Relaxed structures: P-3m1 ZrTe2(0001) on Fm-3m TaN(100)

10 cells of ZrTe2(0001) on 15 of TaN(100), with [1-100] along [01-3]; the film is strained by +4.4% and +0.4% in the plane and −2.7% along its normal. The learned potential PET-MAD placed the film on the substrate, for up to three pairs of terminations. DFT then relaxed up to 6 Å on each side of the interface, with the rest of the substrate held and the rest of the film rigid, and the same atoms of each slab alone.

The interface (90 N, 90 Ta, 40 Te and 20 Zr atoms), relaxed in r2SCAN+rVV10:
240
Lattice="3.1032 6.2063 0 -18.619 9.3095 0 0 0 38.4" pbc="T T F"
N -3.381 3.003 7.04
N -0.277 3.003 7.04
N -9.587 6.106 7.04
N -6.484 6.106 7.04
N -3.381 6.106 7.04
N -0.277 6.106 7.04
N 2.826 6.106 7.04
N -15.793 9.209 7.04
N -12.69 9.209 7.04
N -9.587 9.209 7.04
N -6.484 9.209 7.04
N -3.381 9.209 7.04
N -15.793 12.312 7.04
N -12.69 12.312 7.04
N -9.587 12.312 7.04
Ta -1.831 1.448 7.401
Ta -8.037 4.551 7.401
Ta -4.934 4.551 7.401
Ta -1.831 4.551 7.401
Ta 1.272 4.551 7.401
Ta -14.243 7.654 7.401
Ta -11.14 7.654 7.401
Ta -8.037 7.654 7.401
Ta -4.934 7.654 7.401
Ta -1.831 7.654 7.401
Ta -17.346 10.757 7.401
Ta -14.243 10.757 7.401
Ta -11.14 10.757 7.401
Ta -8.037 10.757 7.401
Ta -14.243 13.86 7.401
Ta -3.341 3.025 9.326
Ta -0.238 3.025 9.326
Ta -9.547 6.128 9.326
Ta -6.444 6.128 9.326
Ta -3.341 6.128 9.326
Ta -0.238 6.128 9.326
Ta 2.865 6.128 9.326
Ta -15.754 9.231 9.326
Ta -12.65 9.231 9.326
Ta -9.547 9.231 9.326
Ta -6.444 9.231 9.326
Ta -3.341 9.231 9.326
Ta -15.754 12.334 9.326
Ta -12.65 12.334 9.326
Ta -9.547 12.334 9.326
N -1.789 1.476 9.578
N -7.995 4.58 9.578
N -4.892 4.58 9.578
N -1.789 4.58 9.578
N 1.314 4.58 9.578
N -14.201 7.683 9.578
N -11.098 7.683 9.578
N -7.995 7.683 9.578
N -4.892 7.683 9.578
N -1.789 7.683 9.578
N -17.305 10.786 9.578
N -14.201 10.786 9.578
N -11.098 10.786 9.578
N -7.995 10.786 9.578
N -14.201 13.889 9.578
N -3.404 3.011 11.581
N -0.301 3.011 11.581
N -9.61 6.114 11.581
N -6.507 6.114 11.581
N -3.404 6.114 11.581
N -0.301 6.114 11.581
N 2.802 6.114 11.581
N -15.817 9.217 11.581
N -12.713 9.217 11.581
N -9.61 9.217 11.581
N -6.507 9.217 11.581
N -3.404 9.217 11.581
N -15.817 12.32 11.581
N -12.713 12.32 11.581
N -9.61 12.32 11.581
Ta -1.844 1.462 11.792
Ta -8.05 4.565 11.792
Ta -4.947 4.565 11.792
Ta -1.844 4.565 11.792
Ta 1.259 4.565 11.792
Ta -14.257 7.668 11.792
Ta -11.154 7.668 11.792
Ta -8.05 7.668 11.792
Ta -4.947 7.668 11.792
Ta -1.844 7.668 11.792
Ta -17.36 10.771 11.792
Ta -14.257 10.771 11.792
Ta -11.154 10.771 11.792
Ta -8.05 10.771 11.792
Ta -14.257 13.874 11.792
Ta 0.032 6.296 13.75
Ta 0.025 0.084 13.778
Ta -6.215 3.141 13.793
Ta -3.065 3.15 13.773
Ta 0.009 3.172 13.787
Ta -12.414 6.328 13.773
Ta -6.215 6.31 13.755
Ta -3.064 6.256 13.766
Ta -9.345 6.361 13.771
Ta -6.187 9.345 13.767
Ta -15.514 9.441 13.761
Ta -12.419 9.436 13.799
Ta -9.364 9.443 13.787
Ta -15.496 12.507 13.785
Ta -12.433 12.527 13.782
N -7.797 4.763 13.927
N -4.651 4.715 14.003
N -1.54 4.724 14.039
N -4.637 7.793 14.049
N -7.791 7.877 14.044
N -7.759 10.942 14.021
N -1.534 1.612 14.08
N 1.552 4.732 14.066
N -1.539 7.821 14.07
N -13.987 7.873 14.058
N -10.901 7.883 14.072
N -17.067 10.956 14.107
N -13.976 10.963 14.096
N -10.88 11 14.058
N -13.967 14.074 14.062
N -9.289 6.2 16.038
N -12.53 6.303 16.008
N -6.345 6.304 15.982
N -0.041 6.282 15.973
N -3.193 9.15 16.017
N -15.554 9.407 16.005
N -9.486 9.389 16.028
N -6.193 9.373 16.046
N -12.58 12.453 16.032
N -3.125 3.135 16.098
N -0.137 3.066 16.064
Ta -7.64 4.643 16.067
N -3.164 6.13 16.058
N 3.039 6.181 16.103
N -12.469 9.344 16.135
N -15.582 12.539 16.107
Ta -4.83 4.614 16.186
Ta -7.851 7.925 16.247
Ta -7.915 10.925 16.188
Ta -1.617 1.472 16.313
Ta -1.513 4.739 16.275
Ta 1.346 4.665 16.29
Ta -4.72 7.625 16.253
Ta -10.904 7.714 16.283
Ta -1.587 7.717 16.315
Ta -14.114 7.779 16.286
Ta -17.124 10.893 16.346
Ta -14.12 10.894 16.326
Ta -10.969 10.997 16.291
Ta -13.946 14.104 16.306
N -7.845 4.675 18.133
Ta -6.23 3.14 18.172
Ta -6.202 6.205 18.154
Ta -9.321 6.361 18.163
Ta -6.341 9.265 18.17
Ta -3.33 3.034 18.322
Ta 0.004 3.002 18.285
Ta -0.134 6.078 18.304
Ta -12.289 6.323 18.299
Ta -3.265 6.36 18.315
Ta -15.558 9.178 18.34
Ta -9.209 9.273 18.289
Ta -12.337 9.597 18.334
Ta -12.341 12.386 18.269
Ta -0.069 0.225 18.367
N -1.721 4.574 18.355
N -4.706 4.703 18.448
N 1.576 4.684 18.419
N -13.846 7.839 18.438
N -10.649 10.943 18.44
N -7.658 10.932 18.406
Ta -15.514 12.347 18.36
N -14.056 13.947 18.436
N -1.738 1.61 18.476
N -7.717 7.669 18.505
N -10.861 7.943 18.504
N -4.758 7.918 18.456
N -13.985 10.871 18.529
N -1.678 7.704 18.587
N -16.989 10.842 18.595
Te -0.155 1.04 21.248
Te -7.582 4.806 21.188
Te -0.371 5.267 21.201
Te -11.705 6.561 21.213
Te -4.039 6.864 21.23
Te -15.314 8.591 21.229
Te -8.261 8.92 21.187
Te -11.942 10.626 21.232
Te -3.779 2.997 21.266
Te -15.506 12.543 21.273
Zr -9.215 6.66 22.841
Zr -5.604 8.866 22.802
Zr -1.385 3.126 22.956
Zr -5.192 4.891 23.018
Zr -13.009 8.565 23.011
Zr -9.636 10.725 23.046
Zr -13.201 12.65 23.003
Zr 1.916 5.234 23.074
Zr -1.701 7.128 23.05
Zr -16.497 10.492 23.104
Te -6.758 6.86 24.504
Te -7.062 10.775 24.526
Te -3.304 9.02 24.607
Te -2.83 5.018 24.684
Te 0.615 7.268 24.72
Te -10.515 8.552 24.65
Te 0.833 3.182 24.773
Te -14.127 10.569 24.772
Te -10.825 12.707 24.75
Te -14.389 14.599 24.798
Te -0.272 1.014 27.902
Te -3.996 2.876 27.902
Te -7.72 4.738 27.902
Te -0.582 5.048 27.902
Te -11.443 6.599 27.902
Te -4.306 6.91 27.902
Te -15.167 8.461 27.902
Te -8.03 8.772 27.902
Te -11.754 10.634 27.902
Te -15.478 12.495 27.902
Zr -1.631 2.946 29.618
Zr -5.354 4.808 29.618
Zr 1.783 5.119 29.618
Zr -9.078 6.67 29.618
Zr -1.941 6.981 29.618
Zr -12.802 8.532 29.618
Zr -5.665 8.842 29.618
Zr -16.526 10.394 29.618
Zr -9.388 10.704 29.618
Zr -13.112 12.566 29.618
Te 0.742 3.039 31.342
Te -2.982 4.901 31.342
Te -6.706 6.763 31.342
Te 0.432 7.073 31.342
Te -10.429 8.625 31.342
Te -3.292 8.935 31.342
Te -14.153 10.487 31.342
Te -7.016 10.797 31.342
Te -10.74 12.659 31.342
Te -14.463 14.521 31.342

The strained slab of P-3m1 ZrTe2(0001) alone (40 Te and 20 Zr atoms), relaxed in r2SCAN+rVV10:
60
Lattice="3.1032 6.2063 0 -18.619 9.3095 0 0 0 24" pbc="T T F"
Te -0.484 0.96 6.96
Te -4.209 2.821 6.96
Te -7.933 4.681 6.959
Te -0.796 4.994 6.96
Te -11.66 6.544 6.956
Te -4.519 6.854 6.96
Te -15.382 8.405 6.96
Te -8.244 8.717 6.956
Te -11.969 10.579 6.959
Te -15.691 12.441 6.96
Zr -1.837 2.897 8.676
Zr -5.558 4.762 8.683
Zr 1.576 5.068 8.682
Zr -9.285 6.617 8.674
Zr -2.147 6.934 8.682
Zr -13.009 8.478 8.677
Zr -5.872 8.792 8.678
Zr -16.732 10.343 8.683
Zr -9.597 10.65 8.678
Zr -13.32 12.513 8.68
Te 0.528 2.989 10.397
Te -3.194 4.85 10.398
Te -6.921 6.712 10.396
Te 0.218 7.024 10.398
Te -10.642 8.573 10.396
Te -3.508 8.885 10.397
Te -14.366 10.435 10.399
Te -7.226 10.746 10.396
Te -10.953 12.608 10.396
Te -14.677 14.47 10.399
Te -0.525 0.861 13.604
Te -4.249 2.723 13.604
Te -7.973 4.585 13.604
Te -0.835 4.895 13.604
Te -11.696 6.447 13.604
Te -4.559 6.757 13.604
Te -15.42 8.309 13.604
Te -8.283 8.619 13.604
Te -12.007 10.481 13.604
Te -15.73 12.343 13.604
Zr -1.883 2.794 15.32
Zr -5.607 4.656 15.32
Zr 1.53 4.966 15.32
Zr -9.331 6.518 15.32
Zr -2.194 6.828 15.32
Zr -13.055 8.379 15.32
Zr -5.917 8.69 15.32
Zr -16.779 10.241 15.32
Zr -9.641 10.552 15.32
Zr -13.365 12.414 15.32
Te 0.489 2.887 17.044
Te -3.235 4.749 17.044
Te -6.958 6.61 17.044
Te 0.179 6.921 17.044
Te -10.682 8.472 17.044
Te -3.545 8.783 17.044
Te -14.406 10.334 17.044
Te -7.269 10.645 17.044
Te -10.993 12.506 17.044
Te -14.716 14.368 17.044
